Relaxed structures: amorphous La68Hf32 oxynitride with 23% N

A learned potential made each cell by melting and quenching, and DFT then relaxed it at 0 K.

A cell of the glass, with its volume free (Hf13La28N14O47), relaxed in r2SCAN+rVV10:
102
Lattice="11.9213 0 0 0 11.9213 0 0 0 11.9213" pbc="T T T"
O 9.076 10.872 0.037
La 1.279 1.284 0.183
O 2.951 3.173 0.152
O 9.716 8.005 0.206
La 5.318 3.887 0.317
N 3.278 11.761 0.316
O 7.79 3.33 0.425
La 4.555 7.596 0.405
O 0.732 8.741 0.648
La 8.129 1.022 0.71
La 11.545 6.419 0.778
O 9.424 5.334 0.944
Hf 2.313 10.098 0.992
O 2.155 6.058 1.123
O 6.466 8.938 1.16
La 10.677 9.888 1.355
La 7.956 7.189 1.645
O 0.762 11.252 1.673
La 10.506 3.228 1.914
O 5.607 6 1.869
La 4.702 0.715 2.052
O 3.383 8.953 2.18
La 2.201 3.996 2.348
O 0.677 2.072 2.429
N 6.906 0.031 2.515
O 4.48 2.973 2.555
O 9.548 1.225 2.683
O 0.094 4.892 2.864
O 11.218 7.533 3.107
La 1.811 7.362 3.287
La 6.397 9.939 3.61
O 10.361 10.39 3.575
Hf 5.263 6.517 3.781
O 7.056 7.611 3.829
La 11.65 0.271 3.854
N 3.531 5.283 4.039
Hf 7.95 0.916 4.128
O 4.331 11.262 4.089
O 9.549 3.787 4.225
O 1.361 9.59 4.378
Hf 4.91 3.554 4.452
N 6.673 2.448 4.612
La 10.964 5.573 4.73
N 4.322 8.07 4.905
Hf 3.241 9.836 4.985
N 6.058 5.22 5.194
La 11.006 8.85 5.182
Hf 7.859 4.026 5.343
O 9.648 0.85 5.357
O 1.101 6.767 5.544
N 7.03 11.485 5.456
O 3.906 2.64 5.858
O 8.817 5.859 5.896
O 8.768 8.992 6.037
La 5.026 0.458 6.296
La 3.551 6.047 6.355
La 7.175 7.425 6.366
O 11.224 10.661 6.504
O 1.008 1.343 6.576
La 10.785 2.296 6.725
N 3.364 10.667 6.798
La 8.899 11.043 6.929
O 11.195 4.618 7.053
N 8.367 3.468 7.214
O 10.459 7.126 7.74
Hf 9.319 5.239 7.842
La 1.065 11.243 7.85
La 2.579 2.548 7.92
La 0.655 6.503 7.914
O 5.157 6.969 7.892
O 2.531 4.951 8.171
O 1.656 8.783 8.544
O 4.792 1.867 8.735
La 4.061 9.213 8.731
N 10.537 1.231 8.786
N 7.96 6.508 8.775
La 7.108 2.307 8.982
O 8.812 10.156 9.218
O 2.381 0.586 9.515
O 1 3.03 9.627
Hf 6.067 6.317 9.607
N 5.253 10.994 9.591
La 9.657 8.084 9.695
O 9.665 4.248 9.752
O 6.627 4.262 10.074
O 8.043 0.652 10.216
Hf 11.061 2.79 10.198
O 11.526 10.248 10.196
Hf 9.989 11.775 10.221
N 0.239 6.91 10.304
O 5.695 8.206 10.271
Hf 4.244 0.574 10.375
Hf 0.974 8.753 10.466
La 2.066 4.895 10.743
O 4.394 5.677 10.844
La 6.96 10.153 10.918
O 2.895 9.068 11.118
Hf 8.363 4.82 11.222
O 7.128 6.342 11.547
N 10.709 1.346 11.595
O 5.579 1.497 11.749
O 11.854 3.992 11.877

A cell of the glass, with its volume free (Hf13La28N14O47), relaxed in r2SCAN+rVV10:
102
Lattice="11.8331 0 0 0 11.8331 0 0 0 11.8331" pbc="T T T"
O 6.314 10.736 0.118
La 4.522 0.662 0.152
La 7.949 2.886 0.176
La 1.897 6.54 0.152
O 10.069 6.646 0.191
O 1.302 8.86 0.591
La 4.952 8.68 0.67
La 7.629 6.189 0.836
O 0.862 4.461 1.022
O 6.422 1.449 1.35
O 3.711 2.71 1.311
O 11.142 10.67 1.33
La 1.615 11.179 1.433
O 9.294 1.156 1.472
O 5.699 4.693 1.596
N 3.5 6.929 1.727
O 8.986 4.063 1.93
La 7.799 11.31 1.875
O 4.009 10.507 1.999
La 10.774 5.412 2.253
N 6.398 7.373 2.425
O 8.765 9.039 2.419
La 1.904 3.083 2.921
Hf 4.864 6.01 2.901
O 1.055 0.924 3.06
La 5.499 2.63 3.186
La 1.996 7.886 3.306
O 11.555 7.346 3.485
La 9.711 2.294 3.601
La 10.654 9.767 3.614
N 3.543 4.537 3.749
O 1.256 10.102 3.733
Hf 7.893 7.919 3.864
N 3.98 1.131 4.029
O 11.458 3.857 3.959
O 7.106 0.085 4.1
O 8.736 6.094 4.224
La 4.821 10.708 4.162
O 10.821 0.186 4.622
O 7.451 2.792 4.606
N 3.657 8.15 4.842
Hf 1.049 11.809 4.86
O 5.621 5.734 4.959
O 6.563 8.888 5.103
N 9.396 8.638 5.191
Hf 3.762 4.788 5.74
O 1.568 1.737 5.807
La 10.717 6.883 5.769
O 2.893 11.071 5.816
Hf 7.258 1.09 5.96
Hf 3.606 1.306 6.001
O 9.749 2.26 5.982
La 7.668 4.767 5.958
Hf 5.283 7.567 6.004
O 4.494 3.089 6.363
O 5.47 0.322 6.492
O 1.905 4.862 6.461
Hf 2.606 9.12 6.48
Hf 10.389 0.411 6.705
La 0.02 3.496 6.656
N 0.975 7.842 6.787
N 0.07 10.808 6.793
La 8.167 9.237 7.112
N 8.481 11.74 7.147
O 7.012 7.009 7.185
O 7.144 2.714 7.321
O 9.843 4.965 7.287
O 4.359 5.936 7.366
N 4.408 8.685 7.447
O 3.363 1.062 8.1
O 10.105 8.107 8.121
Hf 0.031 9.192 8.104
N 11.216 1.59 8.27
La 2.166 6.296 8.39
N 2.138 9.849 8.458
La 4.546 10.789 8.485
La 9.071 2.62 8.639
La 5.178 2.621 8.788
La 1.306 0.295 8.866
O 0.514 4.704 9.047
O 6.713 9.714 9.082
La 5.605 7.217 9.222
La 10.413 5.931 9.52
O 5.754 0.555 9.869
O 0.603 7.651 9.892
O 11.736 10.318 10.022
Hf 7.357 11.147 10.304
O 8.447 1.114 10.382
O 9.525 3.997 10.435
Hf 2.092 9.253 10.418
N 3.616 7.956 10.514
O 3.618 2.529 10.584
N 6.132 3.929 10.625
O 3.077 5.082 10.69
La 1.337 3.262 10.834
O 2.996 10.957 10.993
O 6.617 7.459 11.234
O 8.964 10.435 11.304
La 10.529 0.4 11.382
O 0.898 1.119 11.467
Hf 4.493 4.075 11.744
La 10.685 8.882 11.734

A cell of the glass, with its volume free (Hf13La28N14O47), relaxed in r2SCAN+rVV10:
102
Lattice="11.8496 0 0 0 11.8496 0 0 0 11.8496" pbc="T T T"
O 8.805 8.337 0.007
N 9.01 5.015 0.134
O 5.647 0.982 0.209
La 5.302 3.595 0.335
O 6.091 5.821 0.507
O 8.386 11.484 0.673
La 10.471 6.694 0.807
La 7.128 9.546 1.036
La 2.77 0.977 1.098
Hf 9.474 3.222 1.1
O 4.832 9.421 1.142
Hf 10.268 11.471 1.353
N 7.474 2.788 1.542
N 1.121 6.837 1.597
O 3.273 3.426 1.71
La 4.451 6.978 1.962
N 9.96 1.336 2.288
N 10.942 4.124 2.374
La 7.536 5.51 2.389
O 10.38 9.941 2.585
La 1.364 4.721 2.705
O 6.743 7.736 2.65
O 1.123 1.616 2.795
O 2.141 10.414 2.756
O 9.558 6.948 2.955
O 4.073 0.779 3.054
O 7.004 10.628 3.149
La 7.739 1.047 3.173
La 0.579 8.711 3.237
O 5.364 5.12 3.28
La 4.532 10.288 3.333
Hf 11.229 2.25 3.636
La 4.406 3.024 3.844
La 8.431 8.768 4.104
O 4.026 7.989 4.156
La 10.297 5.347 4.562
O 1.074 6.575 4.569
La 1.885 0.175 4.708
O 6.447 2.088 4.783
O 9.365 2.828 4.777
N 0.422 3.694 4.949
O 11.372 0.762 5.079
N 7.951 5.358 5.229
O 0.962 9.821 5.292
La 5.644 6.368 5.459
O 3.313 4.787 5.555
O 3.838 10.66 5.554
O 10.048 8.468 5.721
O 3.514 1.916 5.774
Hf 7.688 3.399 5.771
O 7.128 8.173 5.969
La 2.804 8.492 6.017
Hf 1.286 5.242 6.073
La 5.16 0.443 6.505
O 5.718 4.004 6.537
La 10.967 10.519 6.533
O 7.494 11.499 6.758
O 11.237 5.646 6.858
La 11.676 2.252 6.957
Hf 3.716 3.494 7.08
O 1.161 0.322 7.239
La 8.851 6.993 7.208
O 4.696 7.775 7.283
O 2.041 6.692 7.451
O 1.752 3.646 7.579
N 8.051 2.781 7.733
La 6.384 9.477 7.927
Hf 8.234 0.764 8.205
O 4.923 1.958 8.271
O 11.779 9.459 8.399
N 10.189 0.272 8.587
Hf 6.199 3.748 8.621
O 4.292 11.193 8.581
O 7.144 5.517 8.7
La 0.112 7.106 8.722
N 8.296 8.643 8.779
N 4.213 4.421 8.925
La 3.85 6.69 9.136
La 1.817 11.049 9.161
O 11.408 3.016 9.283
O 9.864 6.355 9.448
N 6.989 0.238 9.74
La 9.345 4.133 9.686
Hf 4.867 0.708 10.04
La 1.946 3.462 9.96
O 2.396 8.846 9.961
La 9.967 9.59 10.091
Hf 11.038 1.19 10.211
O 5.7 8.657 10.169
O 1.508 5.808 10.305
O 6.801 3.031 10.414
O 1.216 1.205 10.481
La 7.488 6.877 10.568
O 3.734 2.233 10.872
O 11.662 8.111 11.026
Hf 4.096 9.263 11.117
O 3.526 11.277 11.105
N 9.517 2.09 11.208
O 11.189 11.341 11.445
Hf 7.541 1.262 11.456
Hf 1.638 7.345 11.567
N 3.657 7.334 11.668

A cell of the glass, with its volume free (Hf13La28N14O47), relaxed in r2SCAN+rVV10:
102
Lattice="11.7986 0 0 0 11.7986 0 0 0 11.7986" pbc="T T T"
O 3.93 9.459 0.104
N 4.782 0.396 0.279
O 5.56 6.749 0.451
O 7.931 4.335 0.553
Hf 0.782 4.007 0.835
La 0.208 0.402 0.964
La 0.478 7.471 1.243
O 0.322 9.766 1.194
O 7.255 9.951 1.327
La 3.526 2.172 1.449
O 9.543 7.605 1.575
La 6.903 2.581 1.721
O 10.986 2.934 1.706
La 3.805 5.836 1.715
O 9.557 0.07 1.837
La 9.572 5.06 1.971
La 7.043 7.708 1.962
La 4.579 10.598 2.212
O 2.257 0.285 2.349
O 5.215 4.049 2.425
N 2.112 4.066 2.385
O 2.244 7.396 2.795
Hf 8.233 10.89 2.948
O 6.514 0.087 3.083
O 11.241 6.307 3.296
O 5.176 8.288 3.296
O 8.452 3.476 3.353
La 0.917 10.089 3.498
O 8.02 6.267 3.578
O 4.353 1.853 3.859
La 10.291 2.078 3.888
O 8.264 9.081 3.906
Hf 9.872 7.705 4.086
O 0.028 0.307 4.346
La 1.344 5.206 4.264
O 3.991 5.704 4.311
Hf 4.738 3.774 4.393
Hf 3.473 7.906 4.404
O 8.806 0.28 4.526
N 2.976 9.859 4.531
La 2.091 1.466 4.656
N 11.146 8.998 4.889
O 0.372 3.189 5.002
Hf 8.034 4.835 5.047
La 6.66 0.938 5.356
N 6.468 3.415 5.358
O 2.047 6.923 5.745
O 9.397 6.757 5.758
La 6.709 8.222 5.765
O 3.411 3.449 5.951
O 9.349 3.653 5.967
O 4.493 7.972 6.231
O 5.744 10.697 6.318
La 10.33 11.195 6.314
O 3.025 0.665 6.625
N 6.909 5.714 6.698
La 3.427 10.151 6.924
La 0.165 7.785 6.952
La 11.283 3.54 7.195
La 3.841 5.951 7.199
O 8.251 11.796 7.193
O 11.393 1.214 7.507
Hf 6.681 3.777 7.504
O 5.944 1.766 7.614
Hf 3.869 2.159 7.601
O 10.655 9.497 7.812
N 7.259 8.826 8.007
Hf 6.83 10.78 8.01
O 10.95 5.865 8.147
La 8.663 6.656 8.133
O 1.693 9.057 8.253
O 2.199 2.984 8.367
O 4.9 4.053 8.37
O 1.95 5.999 8.777
O 8.005 4.137 8.986
O 4.298 9.811 9.183
O 3.924 1.021 9.394
La 0.9 1.411 9.486
O 4.646 6.782 9.471
O 11.505 3.598 9.589
La 11.539 9.935 9.833
Hf 0.173 5.699 9.969
O 6.535 11.209 9.971
La 2.713 7.902 10.054
La 3.102 4.131 10.191
La 6.157 8.565 10.294
N 7.998 6.949 10.472
N 11.676 7.692 10.452
Hf 5.706 1.491 10.61
Hf 3.695 11.072 10.684
O 1.713 11.233 10.692
O 10.709 0.635 10.812
La 9.457 3.168 10.76
La 6.399 5.127 10.75
O 9.491 9.414 10.822
Hf 9.698 7.494 11.341
N 7.603 1.763 11.352
N 4.95 3.239 11.425
La 8.512 11.396 11.447
N 1.852 5.673 11.64
N 1.638 2.493 11.671
N 10.773 5.376 11.72

A cell of the glass, with its volume free (Hf13La28N14O47), relaxed in r2SCAN+rVV10:
102
Lattice="11.8255 0 0 0 11.8255 0 0 0 11.8255" pbc="T T T"
O 6.43 0.035 0.196
O 3.57 1.241 0.305
O 0.098 5.905 0.359
O 3.332 4.266 0.54
La 11.607 0.742 0.792
La 10.185 7.609 0.761
O 10.899 9.817 0.811
O 5.754 6.012 0.942
O 1.161 2.881 0.952
La 3.131 10.856 1.194
La 2.03 6.966 1.273
O 3.685 8.529 1.271
La 10.88 4.058 1.381
O 7.354 7.924 1.661
La 7.745 10.349 1.708
O 8.132 2.814 1.905
La 5.442 1.726 1.999
La 7.67 5.043 2.153
O 9.626 11.756 2.158
Hf 2.433 3.82 2.303
O 1.261 11.594 2.331
O 0.218 7.811 2.617
O 9.807 5.855 2.664
O 10.852 2.275 2.917
O 3.216 5.689 2.91
N 4.436 11.668 2.86
La 5.337 7.605 3.125
O 7.125 0.535 3.28
N 3.64 2.7 3.321
La 11.332 10.155 3.312
O 0.834 4.749 3.431
Hf 9.042 1.353 3.516
N 6.658 9.48 3.884
O 6.515 5.565 4.056
Hf 10.917 6.878 4.097
La 2.635 0.618 4.384
Hf 5.745 11.153 4.364
N 9.964 8.494 4.631
Hf 2.146 6.02 4.656
O 9.019 2.953 4.945
O 3.526 7.438 4.937
La 11.299 3.326 5.055
O 1.001 10.547 5.121
N 9.69 0.136 5.163
La 4.794 3.862 5.261
O 0.774 7.247 5.356
O 4.059 10.671 5.538
O 0.961 1.683 5.627
O 10.395 5.542 5.612
La 8.39 9.884 5.789
La 8.062 5.051 5.882
O 2.393 4.646 6.041
O 6.727 11.792 6.066
La 2.466 9.09 6.238
N 3.964 1.904 6.361
O 6.809 3.112 6.424
La 11.529 11.694 6.706
La 8.334 1.581 7.043
N 5.124 5.283 7.221
La 10.614 7.404 7.437
La 4.814 0.047 7.475
La 2.102 2.559 7.45
O 10.963 2.199 7.677
O 7.141 9.428 7.72
O 10.483 9.786 7.817
N 8.447 6.311 7.921
O 1.976 11.348 7.853
La 6.159 7.326 8.082
O 3.696 8.11 8.111
La 3.013 5.821 8.159
O 0.827 6.821 8.264
La 5.835 3.438 8.552
N 6.465 0.908 9.137
N 8.401 3.239 9.138
N 3.469 1.747 9.453
Hf 11.185 2.922 9.55
N 1.176 4.047 9.59
Hf 8.603 5.173 9.61
Hf 2.188 0.047 9.731
O 10.598 4.961 9.66
O 3.898 4.379 9.832
La 7.279 10.337 9.803
O 6.496 5.568 10.109
Hf 0.442 6.069 10.13
O 4.17 11.011 10.118
N 0.746 1.392 10.271
O 10.986 7.701 10.27
N 5.859 8.362 10.3
La 3.575 8.722 10.347
La 10.932 10.013 10.26
O 9.282 11.663 10.483
Hf 5.047 0.944 10.639
O 2.321 6.754 10.734
Hf 2.359 2.951 10.87
O 1.568 10.361 10.929
La 8.192 1.789 11.13
O 8.449 8.838 11.281
O 10.37 2.615 11.45
O 5.846 2.905 11.441
Hf 5.058 4.722 11.39
Hf 7.036 7.328 11.566
O 8.605 5.859 11.682

A cell of the glass, with its volume free (Hf13La28N14O47), relaxed in r2SCAN+rVV10:
102
Lattice="11.7608 0 0 0 11.7608 0 0 0 11.7608" pbc="T T T"
La 0.216 11.041 0.054
Hf 9.75 2.113 0.253
O 4.895 4.723 0.267
O 3.379 11.754 0.339
O 9.755 11.72 0.434
N 9.47 4.267 0.454
O 7.757 1.832 0.577
O 8.961 8.454 0.557
Hf 1.366 7.17 0.652
Hf 5.075 6.635 0.983
O 11.75 5.723 1.1
O 7.049 6.721 1.192
Hf 7.141 8.93 1.293
O 6.937 11.007 1.308
O 1.985 2.929 1.377
O 3.049 6.475 1.474
O 5.005 8.722 1.49
Hf 10.505 8.326 1.844
O 4.971 2.226 2.001
O 0.832 0.107 2.085
N 10.528 2.284 2.132
La 4.784 11.616 2.227
Hf 10.298 4.57 2.322
O 0.821 8.213 2.382
Hf 0.703 2.018 2.616
La 3.692 4.136 2.603
La 8.769 11.73 2.686
N 9.936 6.775 3.045
O 5.18 5.989 3.066
N 10.337 9.901 3.142
N 7.476 9.091 3.305
La 3.375 8.062 3.432
O 0.184 4.034 3.566
La 7.515 6.195 3.579
O 8.822 4.181 3.677
O 3.289 10.581 3.86
La 0.774 10.555 4.076
O 5.808 0.259 4.309
O 2.594 5.825 4.39
La 0.288 6.721 4.41
O 1.15 1.48 4.517
La 6.526 2.592 4.491
Hf 9.145 8.882 4.596
O 8.664 1.376 4.848
N 4.031 3.009 4.9
O 1.659 8.528 4.952
La 3.557 0.727 5.372
La 10.348 2.923 5.404
La 1.819 3.771 5.393
La 6.214 9.829 5.37
O 7.822 7.46 5.535
O 4.529 8.161 5.51
O 6.725 4.625 5.703
La 4.689 5.788 5.935
O 10.532 8.011 5.85
N 8.714 10.336 5.951
O 11.229 5.25 6.064
O 1.015 10.811 6.5
Hf 8.407 0.458 6.738
O 6.634 1.709 6.776
La 2.793 9.252 6.846
La 9.214 6.189 6.863
O 4.785 10.915 6.906
O 9.186 3.762 7.256
N 10.156 1.073 7.537
N 0.967 2.954 7.508
N 3.058 5.008 7.509
La 10.663 9.51 7.607
O 3.261 1.031 7.785
O 0.782 8.001 7.927
La 6.886 3.9 8.048
La 0.766 5.523 8.074
O 5.714 6.178 8.125
La 0.765 0.707 8.173
Hf 5.41 0.722 8.228
Hf 3.089 3.06 8.256
O 7.315 11.536 8.376
O 9.386 7.716 8.685
Hf 10.12 2.764 8.902
N 5.112 2.731 8.974
O 3.159 8.898 9.127
O 10.821 4.678 9.444
La 6.95 7.68 9.367
O 0.319 10.32 9.532
O 8.403 2.593 9.847
La 3.876 5.692 9.758
Hf 1.327 8.496 9.829
O 7.793 5.613 9.98
N 2.64 3.454 10.143
O 5.321 0.175 10.17
N 1.484 6.462 10.384
N 11.231 1.883 10.499
O 5.037 7.342 10.844
La 7.647 11.631 10.764
La 9.917 6.397 10.866
O 6.756 9.45 10.9
La 4.292 9.821 10.996
La 0.733 3.888 11.266
La 4.134 2.061 11.369
La 7.22 4.019 11.648
O 11.463 8.332 11.617
O 2.163 9.011 11.679
